Relaxed structures from a DFT study of C on Si's site at the intrinsic stacking fault on (111) in SiC (F-43m)

They can include metastable forms, forms that only their symmetry keeps from distorting, and reference structures, such as a clean host or a free molecule. Many lattices were held, and may come from another functional. Learned potentials proposed many of the starting structures, and made any amorphous part.

A periodic cell with the fault and a point defect at one site (133 C and 131 Si atoms), relaxed in r2SCAN:
264
Lattice="9.2362 -5.3325 0 0 10.6651 0 0 0 27.6685" pbc="T T T"
C 4.619 -2.667 1.878
C 7.698 -2.667 1.878
C 0.001 0 1.878
C 3.08 -0.001 1.878
C 6.158 0 1.878
C 1.54 2.666 1.878
C 4.619 2.666 1.877
C 7.698 2.666 1.878
C 0.001 5.332 1.878
C 3.08 5.332 1.878
C 6.158 5.332 1.878
C 1.54 7.998 1.878
Si 6.158 -3.556 2.507
Si 1.54 -0.89 2.507
Si 4.619 -0.89 2.507
Si 7.697 -0.889 2.507
Si 0.001 1.777 2.507
Si 3.079 1.777 2.506
Si 6.158 1.777 2.507
Si 1.54 4.443 2.507
Si 4.619 4.443 2.506
Si 7.698 4.443 2.507
Si 0.001 7.11 2.507
Si 3.079 7.109 2.507
C 6.158 -3.556 4.395
C 1.54 -0.89 4.395
C 4.619 -0.89 4.395
C 7.697 -0.889 4.395
C 0 1.777 4.395
C 3.079 1.777 4.394
C 6.159 1.777 4.395
C 1.54 4.443 4.395
C 4.619 4.443 4.395
C 7.698 4.443 4.395
C 0.001 7.109 4.395
C 3.08 7.109 4.395
Si 7.697 -4.445 5.024
Si 3.079 -1.779 5.024
Si 6.158 -1.778 5.024
Si 1.54 0.888 5.023
Si 4.619 0.888 5.023
Si 7.698 0.888 5.024
Si 0 3.555 5.024
Si 3.079 3.555 5.023
Si 6.159 3.555 5.024
Si 1.54 6.221 5.024
Si 4.619 6.221 5.024
Si 0.001 8.887 5.024
C 7.697 -4.445 6.913
C 6.159 -1.778 6.913
C 1.54 0.888 6.91
C 4.619 0.888 6.91
C 7.698 0.888 6.913
C 0 3.555 6.911
C 3.079 3.555 6.91
C 6.159 3.555 6.911
C 1.54 6.221 6.913
C 4.619 6.221 6.913
C 0 8.887 6.913
C 3.079 8.886 6.911
Si 4.619 -2.666 7.542
Si 7.698 -2.668 7.542
Si 0.001 -0.001 7.541
Si 3.079 -0.002 7.537
Si 6.158 0 7.541
Si 1.539 2.666 7.538
Si 4.619 2.666 7.538
Si 7.697 2.665 7.542
Si 0.002 5.332 7.542
Si 3.08 5.331 7.541
Si 6.157 5.331 7.542
Si 1.54 7.999 7.542
C 4.619 -2.664 9.432
C 7.7 -2.669 9.432
C 0.001 0 9.429
C 3.079 -0.001 9.423
C 6.158 0 9.429
C 1.54 2.666 9.423
C 4.619 2.666 9.423
C 7.695 2.664 9.432
C 0.004 5.331 9.432
C 3.079 5.332 9.429
C 6.155 5.331 9.432
C 1.539 8.001 9.432
Si 3.079 1.777 10.042
Si 6.158 -3.555 10.059
Si 1.541 -0.883 10.06
Si 4.618 -0.883 10.06
Si 7.698 -0.89 10.055
Si 0.006 1.775 10.06
Si 6.152 1.775 10.06
Si 1.545 4.439 10.06
Si 4.614 4.439 10.06
Si 7.697 4.443 10.055
Si 0 7.109 10.059
Si 3.079 7.11 10.056
C 6.158 -3.555 11.946
C 7.696 -0.888 11.94
C 3.08 1.777 11.915
C 7.699 4.444 11.94
C 0.001 7.11 11.946
C 3.079 7.108 11.94
C 1.544 -0.877 11.953
C 4.614 -0.877 11.953
C 0.013 1.775 11.953
C 6.145 1.775 11.953
C 1.548 4.433 11.953
C 4.61 4.433 11.953
Si 7.706 -4.443 12.572
Si 6.152 -1.771 12.572
Si 9.235 -1.777 12.573
Si 1.575 0.908 12.598
Si 4.584 0.908 12.598
Si 7.689 0.89 12.572
Si 3.079 3.515 12.598
Si 6.16 3.556 12.573
Si 1.543 6.212 12.572
Si 4.616 6.212 12.572
Si 0.006 8.894 12.572
Si 3.079 8.885 12.573
C 7.731 -4.435 14.46
C 6.134 -1.753 14.46
C 9.225 -1.771 14.459
C 7.664 0.897 14.46
C 1.711 0.987 14.522
C 4.448 0.987 14.523
C 3.08 3.357 14.523
C 6.17 3.562 14.459
C 1.549 6.188 14.46
C 4.609 6.188 14.46
C 0.025 8.912 14.46
C 3.079 8.873 14.459
Si 6.158 -3.555 15.087
Si 1.581 -0.857 15.095
Si 4.577 -0.857 15.095
Si 7.687 -0.883 15.09
Si 0.049 1.797 15.095
C 3.079 1.777 15.084
Si 6.11 1.797 15.095
Si 1.547 4.392 15.095
Si 4.612 4.392 15.095
Si 7.708 4.45 15.091
Si 0.001 7.11 15.087
Si 3.079 7.097 15.091
C 3.08 1.777 16.776
C 6.158 -3.555 16.973
C 4.614 -0.893 16.976
C 7.694 -0.887 16.978
C 0 1.783 16.976
C 6.159 1.783 16.976
C 1.534 4.441 16.976
C 4.624 4.442 16.976
C 7.701 4.445 16.978
C 0.001 7.11 16.973
C 3.08 7.106 16.978
C 1.544 9.772 16.976
Si 1.555 0.897 17.548
Si 4.604 0.897 17.548
Si 3.079 3.538 17.548
Si 7.699 -4.441 17.598
Si 6.155 -1.777 17.598
Si 9.234 -1.776 17.604
Si 7.696 0.891 17.598
Si 6.161 3.557 17.604
Si 1.539 6.218 17.598
Si 4.62 6.218 17.598
Si 0.004 8.888 17.598
Si 3.079 8.884 17.604
C 7.699 -4.441 19.482
C 6.155 -1.778 19.482
C 9.234 -1.777 19.486
C 1.554 0.897 19.45
C 4.604 0.897 19.451
C 7.696 0.891 19.482
C 3.079 3.538 19.45
C 6.161 3.556 19.486
C 1.538 6.218 19.482
C 4.62 6.219 19.482
C 0.004 8.887 19.482
C 3.079 8.885 19.486
Si 7.696 -2.665 20.112
Si 0.009 0.004 20.095
Si 3.079 0.002 20.098
Si 6.15 0.004 20.095
Si 9.234 0 20.112
Si 1.542 2.665 20.098
Si 4.617 2.665 20.098
Si 7.699 2.668 20.112
Si 3.079 5.323 20.095
Si 6.16 5.333 20.112
Si 1.541 7.996 20.112
Si 4.618 7.996 20.112
C 7.696 -2.666 21.998
C 0.006 0.003 21.987
C 3.079 0.001 21.989
C 6.153 0.003 21.987
C 1.541 2.665 21.989
C 4.618 2.665 21.989
C 7.699 2.667 21.998
C -0.001 5.333 21.998
C 3.08 5.326 21.987
C 6.16 5.333 21.998
C 1.54 7.997 21.998
C 4.619 7.997 21.998
Si 6.158 -3.555 22.627
Si 1.542 -0.889 22.621
Si 4.617 -0.888 22.621
Si 7.694 -0.887 22.621
Si 0.002 1.779 22.621
Si 3.079 1.777 22.62
Si 6.157 1.779 22.621
Si 1.54 4.442 22.621
Si 4.619 4.442 22.621
Si 7.701 4.446 22.621
Si 0.001 7.11 22.627
Si 3.079 7.106 22.621
C 6.158 -3.555 24.514
C 1.541 -0.889 24.51
C 4.618 -0.889 24.51
C 7.695 -0.888 24.51
C 0.002 1.777 24.51
C 3.08 1.777 24.509
C 6.158 1.777 24.51
C 1.54 4.443 24.51
C 4.619 4.443 24.51
C 7.7 4.445 24.51
C 0.001 7.11 24.514
C 3.08 7.107 24.51
Si 7.699 -4.444 25.14
Si 3.08 -1.779 25.138
Si 6.157 -1.777 25.141
Si 1.541 0.889 25.139
Si 4.619 0.889 25.139
Si 7.697 0.889 25.141
Si 0 3.555 25.138
Si 3.08 3.554 25.139
Si 6.159 3.555 25.138
Si 1.54 6.22 25.14
Si 4.619 6.22 25.141
Si 0.002 8.888 25.14
C 7.698 -4.444 27.029
C 3.08 -1.779 27.028
C 6.158 -1.778 27.029
C 1.541 0.888 27.028
C 4.619 0.888 27.028
C 7.697 0.888 27.029
C 0.001 3.555 27.028
C 3.08 3.554 27.028
C 6.159 3.555 27.028
C 1.54 6.22 27.029
C 4.619 6.22 27.029
C 0.001 8.887 27.029
Si 4.619 -2.667 27.658
Si 7.698 -2.667 27.657
Si 0.001 0 27.658
Si 3.08 -0.001 27.657
Si 6.158 0 27.658
Si 1.54 2.666 27.657
Si 4.619 2.666 27.657
Si 7.698 2.666 27.658
Si 0.001 5.332 27.658
Si 3.08 5.332 27.658
Si 6.159 5.332 27.658
Si 1.541 7.998 27.657

A periodic cell with the fault and a point defect at one site (133 C and 131 Si atoms), relaxed in r2SCAN:
264
Lattice="9.2362 -5.3325 0 0 10.6651 0 0 0 27.6685" pbc="T T T"
C 4.618 -2.666 1.882
C 7.697 -2.666 1.881
C 0 0 1.883
C 3.079 0 1.883
C 6.158 0 1.882
C 1.539 2.667 1.883
C 4.618 2.666 1.881
C 7.697 2.666 1.882
C 0 5.333 1.882
C 3.079 5.333 1.882
C 6.158 5.333 1.882
C 1.54 7.999 1.881
Si 6.158 -3.555 2.51
Si 1.54 -0.889 2.51
Si 4.619 -0.889 2.512
Si 7.697 -0.889 2.51
Si 0 1.778 2.51
Si 3.079 1.778 2.51
Si 6.158 1.778 2.51
Si 1.54 4.445 2.512
Si 4.618 4.444 2.51
Si 7.696 4.444 2.511
Si 0 7.11 2.51
Si 3.079 7.11 2.51
C 6.158 -3.555 4.398
C 1.54 -0.889 4.398
C 4.62 -0.89 4.401
C 7.697 -0.889 4.398
C 0 1.778 4.399
C 3.079 1.778 4.398
C 6.157 1.777 4.398
C 1.539 4.446 4.401
C 4.618 4.444 4.398
C 7.695 4.443 4.401
C 0 7.111 4.398
C 3.079 7.111 4.398
Si 7.697 -4.444 5.027
Si 3.079 -1.778 5.028
Si 6.161 -1.779 5.03
Si 1.54 0.889 5.026
Si 4.619 0.889 5.028
Si 7.697 0.889 5.025
Si 0 3.556 5.027
Si 3.079 3.555 5.027
Si 6.155 3.553 5.029
Si 1.539 6.225 5.029
Si 4.618 6.221 5.025
Si 0 8.887 5.027
C 3.081 -1.777 6.916
C 6.164 -1.781 6.921
C 1.54 0.889 6.912
C 4.619 0.887 6.916
C 7.697 0.889 6.912
C 0.001 3.556 6.915
C 3.078 3.556 6.915
C 6.151 3.551 6.921
C 9.235 3.555 6.915
C 1.539 6.229 6.921
C 4.618 6.221 6.912
C 7.697 6.22 6.915
Si 4.621 -2.668 7.542
Si 0 0 7.541
Si 3.079 0 7.541
Si 6.16 -0.002 7.542
Si 1.539 2.666 7.541
Si 7.694 2.665 7.542
Si 0 5.336 7.542
Si 3.079 5.336 7.542
Si 6.155 5.331 7.542
Si 7.707 -2.672 7.553
Si 4.608 2.661 7.553
Si 1.54 8.01 7.553
C 4.625 -2.668 9.428
C 3.081 -0.001 9.424
C 6.163 -0.005 9.428
C 1.54 2.668 9.424
C 7.691 2.664 9.428
C 0.002 5.339 9.427
C 3.078 5.339 9.428
C 6.153 5.328 9.427
C 9.235 5.331 9.424
C 7.718 -2.678 9.453
C 4.598 2.654 9.453
C 1.54 8.023 9.453
Si 6.166 -3.56 10.056
Si 4.622 -0.891 10.05
Si 7.706 -0.893 10.056
Si 1.54 -0.849 10.083
Si 0.035 1.757 10.083
Si 3.044 1.758 10.083
Si 6.15 1.772 10.056
Si 1.54 4.447 10.05
Si 4.61 4.439 10.056
Si 7.694 4.442 10.05
Si 0 7.12 10.056
Si 3.08 7.12 10.056
C 6.189 -3.565 11.938
C 4.629 -0.894 11.933
C 7.722 -0.911 11.938
C 6.127 1.768 11.938
C 4.595 4.422 11.938
C 7.688 4.438 11.932
C 1.54 4.455 11.932
C 0.008 7.142 11.938
C 3.072 7.142 11.938
C 1.54 -0.697 12.001
C 0.167 1.681 12
C 2.913 1.681 12
Si 7.746 -4.463 12.573
Si 6.169 -1.784 12.566
Si 3.072 -1.727 12.573
C 1.54 0.889 12.558
Si 4.571 0.87 12.573
Si 7.697 0.889 12.569
Si 0.041 3.522 12.573
Si 3.039 3.523 12.573
Si 6.148 3.549 12.566
Si 1.54 6.233 12.566
Si 4.619 6.221 12.569
Si 0.009 8.938 12.573
C 1.54 0.888 14.255
C 3.085 -1.777 14.454
C 6.161 -1.779 14.454
C 4.621 0.883 14.454
C 7.698 0.888 14.455
C 0.005 3.559 14.454
C 3.076 3.559 14.454
C 6.156 3.553 14.453
C 9.232 3.556 14.454
C 1.54 6.224 14.453
C 4.619 6.221 14.455
C 7.696 6.216 14.454
Si 1.54 -0.872 15.031
Si 0.016 1.769 15.031
Si 3.065 1.769 15.031
Si 6.16 -3.556 15.081
Si 4.622 -0.89 15.085
Si 7.7 -0.89 15.081
Si 6.156 1.776 15.081
Si 1.54 4.447 15.085
Si 4.617 4.443 15.081
Si 7.695 4.442 15.085
Si 0.001 7.112 15.081
Si 3.079 7.112 15.081
C 1.54 -0.874 16.94
C 0.014 1.77 16.94
C 3.067 1.77 16.94
C 6.16 -3.556 16.971
C 4.622 -0.891 16.972
C 7.699 -0.89 16.971
C 6.156 1.777 16.971
C 1.54 4.447 16.971
C 4.618 4.442 16.971
C 7.695 4.442 16.971
C 0.001 7.112 16.971
C 3.079 7.112 16.971
Si 7.704 -4.444 17.586
Si 3.077 -1.773 17.586
Si 6.16 -1.779 17.598
Si 1.54 0.888 17.587
Si 4.613 0.888 17.586
Si 7.698 0.889 17.597
Si 0.004 3.55 17.586
Si 3.077 3.55 17.586
Si 6.157 3.554 17.598
Si 1.54 6.223 17.598
Si 4.619 6.221 17.597
Si 0.004 8.892 17.586
C 7.701 -4.442 19.476
C 3.076 -1.776 19.476
C 6.158 -1.778 19.483
C 1.54 0.889 19.476
C 4.615 0.89 19.476
C 7.698 0.889 19.482
C 0.001 3.551 19.476
C 3.079 3.551 19.476
C 6.158 3.555 19.483
C 1.54 6.221 19.483
C 4.619 6.221 19.482
C 0.004 8.889 19.476
Si 4.617 -2.665 20.108
Si 7.698 -2.667 20.109
Si 0.002 0.001 20.107
Si 3.078 0 20.107
Si 6.156 0.001 20.108
Si 1.54 2.664 20.107
Si 4.618 2.666 20.109
Si 7.7 2.667 20.108
Si 0.001 5.33 20.108
Si 3.08 5.33 20.108
Si 6.16 5.334 20.108
Si 1.54 7.999 20.109
C 4.617 -2.666 21.997
C 7.698 -2.667 21.997
C 0.001 0 21.996
C 3.079 0 21.996
C 6.157 0.001 21.997
C 1.54 2.666 21.996
C 4.619 2.666 21.997
C 7.699 2.667 21.997
C 0 5.331 21.997
C 3.079 5.331 21.997
C 6.159 5.333 21.996
C 1.54 7.999 21.997
Si 6.158 -3.555 22.625
Si 1.54 -0.889 22.625
Si 4.618 -0.888 22.625
Si 7.697 -0.889 22.625
Si 0.001 1.777 22.625
Si 3.079 1.777 22.625
Si 6.158 1.778 22.625
Si 1.54 4.443 22.625
Si 4.619 4.444 22.625
Si 7.698 4.444 22.625
Si 0.001 7.109 22.625
Si 3.079 7.109 22.625
C 6.158 -3.555 24.514
C 1.54 -0.889 24.514
C 4.618 -0.889 24.514
C 7.697 -0.889 24.514
C 0.001 1.777 24.514
C 3.079 1.777 24.514
C 6.158 1.778 24.514
C 1.54 4.443 24.514
C 4.619 4.444 24.514
C 7.698 4.444 24.514
C 0.001 7.11 24.514
C 3.079 7.11 24.514
Si 7.697 -4.444 25.143
Si 3.079 -1.778 25.143
Si 6.158 -1.777 25.143
Si 1.54 0.889 25.144
Si 4.619 0.889 25.143
Si 7.697 0.889 25.143
Si 0 3.555 25.143
Si 3.079 3.555 25.143
Si 6.158 3.555 25.143
Si 1.54 6.221 25.143
Si 4.619 6.221 25.143
Si 0.001 8.888 25.143
C 7.697 -4.444 27.032
C 3.079 -1.778 27.032
C 6.158 -1.777 27.032
C 1.54 0.889 27.033
C 4.619 0.889 27.032
C 7.697 0.889 27.033
C 0.001 3.555 27.032
C 3.079 3.555 27.032
C 6.158 3.555 27.032
C 1.54 6.221 27.032
C 4.619 6.221 27.033
C 0.001 8.888 27.033
Si 4.619 -2.666 27.661
Si 7.697 -2.666 27.661
Si 0 0 27.662
Si 3.08 0 27.662
Si 6.158 0 27.661
Si 1.54 2.667 27.662
Si 4.619 2.666 27.661
Si 7.697 2.666 27.661
Si 0.001 5.333 27.661
Si 3.079 5.332 27.661
Si 6.158 5.333 27.661
Si 1.54 7.999 27.661

A periodic cell with the fault and a point defect at one site (133 C and 131 Si atoms), relaxed in r2SCAN:
264
Lattice="9.2362 -5.3325 0 0 10.6651 0 0 0 27.6685" pbc="T T T"
C 4.618 -2.667 1.875
C 7.696 -2.667 1.874
C 0 -0.001 1.874
C 3.079 -0.001 1.874
C 6.157 -0.001 1.875
C 1.539 2.665 1.874
C 4.619 2.666 1.874
C 7.697 2.666 1.875
C 0 5.331 1.875
C 3.079 5.331 1.875
C 6.158 5.332 1.875
C 1.539 7.997 1.874
Si 6.157 -3.556 2.503
Si 1.539 -0.89 2.503
Si 4.618 -0.889 2.503
Si 7.697 -0.89 2.503
Si 0 1.777 2.502
Si 3.079 1.777 2.502
Si 6.158 1.777 2.503
Si 1.539 4.443 2.503
Si 4.618 4.443 2.503
Si 7.697 4.443 2.503
Si 0 7.109 2.503
Si 3.079 7.109 2.503
C 6.157 -3.556 4.392
C 4.618 -0.889 4.392
C 7.696 -0.889 4.392
C 0 1.777 4.391
C 3.079 1.777 4.391
C 6.157 1.777 4.392
C 1.539 4.443 4.392
C 4.618 4.443 4.392
C 7.697 4.443 4.392
C 0 7.109 4.392
C 3.079 7.109 4.392
C 1.539 9.775 4.391
Si 7.697 -4.444 5.02
Si 3.079 -1.778 5.02
Si 6.157 -1.778 5.021
Si 1.539 0.888 5.02
Si 4.618 0.888 5.02
Si 7.697 0.888 5.021
Si 0 3.554 5.02
Si 3.079 3.554 5.02
Si 6.158 3.555 5.021
Si 1.539 6.22 5.021
Si 4.618 6.221 5.021
Si 0 8.887 5.021
C 7.696 -4.444 6.909
C 3.079 -1.778 6.909
C 6.157 -1.778 6.909
C 1.539 0.888 6.908
C 4.618 0.888 6.909
C 7.697 0.888 6.91
C 0 3.555 6.909
C 3.079 3.555 6.909
C 6.158 3.555 6.909
C 1.539 6.22 6.909
C 4.618 6.221 6.91
C 0 8.887 6.909
Si 4.618 -2.667 7.538
Si 7.696 -2.666 7.537
Si 0 -0.001 7.536
Si 3.079 -0.001 7.536
Si 6.157 -0.001 7.538
Si 1.539 2.666 7.536
Si 4.618 2.666 7.537
Si 7.697 2.666 7.538
Si 0 5.332 7.538
Si 3.079 5.332 7.538
Si 6.157 5.332 7.538
Si 1.539 7.998 7.537
C 4.619 -2.667 9.427
C 7.696 -2.666 9.425
C 0 0 9.424
C 3.079 -0.001 9.424
C 6.158 -0.001 9.427
C 1.54 2.666 9.424
C 4.619 2.666 9.425
C 7.697 2.666 9.427
C 0 5.332 9.427
C 3.078 5.332 9.427
C 6.158 5.332 9.427
C 1.539 7.998 9.425
Si 6.158 -3.556 10.055
Si 4.617 -0.889 10.055
Si 7.698 -0.89 10.055
Si -0.001 1.778 10.05
Si 3.08 1.777 10.05
Si 6.157 1.777 10.055
Si 1.539 4.442 10.055
Si 4.617 4.443 10.055
Si 7.698 4.444 10.055
Si 0 7.111 10.055
Si 3.079 7.111 10.055
Si 1.54 9.775 10.05
C 6.16 -3.556 11.944
C 1.54 -0.889 11.935
C 4.617 -0.888 11.945
C 7.699 -0.89 11.944
C 0 1.777 11.935
C 3.079 1.777 11.935
C 6.156 1.777 11.944
C 1.54 4.441 11.944
C 4.617 4.442 11.944
C 7.699 4.445 11.944
C 0.001 7.112 11.944
C 3.079 7.112 11.944
Si 7.703 -4.442 12.579
Si 3.075 -1.774 12.579
Si 6.157 -1.777 12.573
Si 1.54 0.888 12.56
Si 4.613 0.891 12.579
Si 7.697 0.889 12.575
Si 0.001 3.549 12.579
Si 3.078 3.548 12.579
Si 6.159 3.555 12.573
Si 1.54 6.22 12.573
Si 4.618 6.221 12.575
Si 0.005 8.891 12.579
C 1.54 0.888 14.437
C 7.711 -4.441 14.476
C 3.07 -1.768 14.476
C 6.159 -1.778 14.463
C 4.605 0.891 14.476
C 7.698 0.888 14.468
C 0.005 3.542 14.476
C 3.075 3.541 14.476
C 6.158 3.554 14.463
C 1.54 6.221 14.463
C 4.619 6.221 14.468
C 0.01 8.897 14.476
Si 6.167 -3.557 15.093
Si 4.62 -0.89 15.096
Si 7.703 -0.896 15.093
Si 1.54 -0.848 15.122
Si 0.036 1.757 15.121
Si 3.044 1.756 15.122
Si 6.15 1.776 15.093
Si 1.54 4.444 15.096
Si 4.614 4.436 15.093
Si 7.697 4.443 15.097
Si 0.004 7.118 15.093
Si 3.076 7.117 15.093
C 6.19 -3.563 16.981
C 4.629 -0.895 16.984
C 7.72 -0.913 16.981
C 1.54 -0.694 17.046
C 0.17 1.679 17.046
C 2.91 1.678 17.046
C 6.126 1.769 16.981
C 4.596 4.419 16.981
C 7.688 4.437 16.984
C 1.54 4.454 16.984
C 0.011 7.141 16.981
C 3.07 7.141 16.981
Si 7.746 -4.459 17.612
Si 6.168 -1.784 17.607
Si 3.068 -1.729 17.612
C 1.54 0.888 17.61
Si 4.571 0.873 17.612
Si 7.698 0.888 17.603
Si 0.038 3.52 17.612
Si 3.043 3.52 17.612
Si 6.149 3.549 17.607
Si 1.541 6.231 17.607
Si 4.619 6.22 17.603
Si 0.013 8.936 17.612
C 1.541 0.888 19.284
C 3.081 -1.779 19.488
C 6.16 -1.78 19.488
C 4.62 0.887 19.488
C 7.698 0.887 19.485
C 0.001 3.555 19.488
C 3.08 3.555 19.488
C 6.157 3.553 19.489
C 1.541 6.222 19.489
C 4.619 6.22 19.484
C 7.697 6.22 19.488
C 0 8.886 19.488
Si 4.619 -2.667 20.111
Si 7.699 -2.668 20.113
Si 0.016 0.008 20.064
Si 3.065 0.008 20.064
Si 6.158 -0.002 20.111
Si 1.54 2.648 20.064
Si 4.618 2.664 20.113
Si 7.698 2.665 20.111
Si 0.002 5.331 20.111
Si 3.08 5.331 20.111
Si 6.159 5.331 20.111
Si 1.541 7.999 20.113
C 7.697 -2.667 21.998
C 0.016 0.007 21.966
C 3.065 0.008 21.966
C 6.157 0 21.996
C 1.54 2.648 21.966
C 4.619 2.665 21.998
C 7.7 2.665 21.996
C 0 5.329 21.996
C 3.081 5.329 21.996
C 6.159 5.333 21.996
C 1.54 7.997 21.998
C 4.617 7.998 21.996
Si 6.158 -3.555 22.624
Si 1.54 -0.887 22.614
Si 4.611 -0.885 22.609
Si 7.696 -0.89 22.624
Si 0.003 1.775 22.614
Si 3.077 1.775 22.614
Si 6.159 1.778 22.624
Si 1.54 4.434 22.609
Si 4.621 4.442 22.624
Si 7.705 4.447 22.609
Si 0.002 7.107 22.624
Si 3.079 7.107 22.624
C 6.157 -3.555 24.511
C 1.54 -0.888 24.504
C 4.613 -0.887 24.501
C 7.696 -0.89 24.511
C 0.002 1.776 24.504
C 3.078 1.776 24.504
C 6.159 1.777 24.511
C 1.54 4.436 24.501
C 4.62 4.443 24.511
C 7.703 4.446 24.501
C 0.001 7.108 24.511
C 3.079 7.108 24.511
Si 7.699 -4.444 25.135
Si 3.078 -1.778 25.135
Si 6.155 -1.777 25.135
Si 1.54 0.888 25.135
Si 4.618 0.889 25.135
Si 7.698 0.888 25.139
Si 0 3.552 25.135
Si 3.08 3.552 25.135
Si 6.161 3.556 25.135
Si 1.54 6.217 25.135
Si 4.619 6.22 25.14
Si 0.002 8.887 25.135
C 7.698 -4.445 27.024
C 3.079 -1.778 27.024
C 6.156 -1.777 27.024
C 1.54 0.888 27.025
C 4.618 0.888 27.024
C 7.697 0.888 27.027
C 0 3.553 27.024
C 3.079 3.553 27.025
C 6.16 3.555 27.024
C 1.54 6.218 27.024
C 4.619 6.22 27.027
C 0.001 8.887 27.024
Si 4.618 -2.667 27.655
Si 7.696 -2.667 27.653
Si 0.001 -0.001 27.654
Si 3.079 -0.001 27.654
Si 6.157 0 27.654
Si 1.54 2.665 27.654
Si 4.619 2.666 27.653
Si 7.698 2.666 27.654
Si 0 5.331 27.654
Si 3.079 5.331 27.654
Si 6.159 5.332 27.654
Si 1.54 7.997 27.653
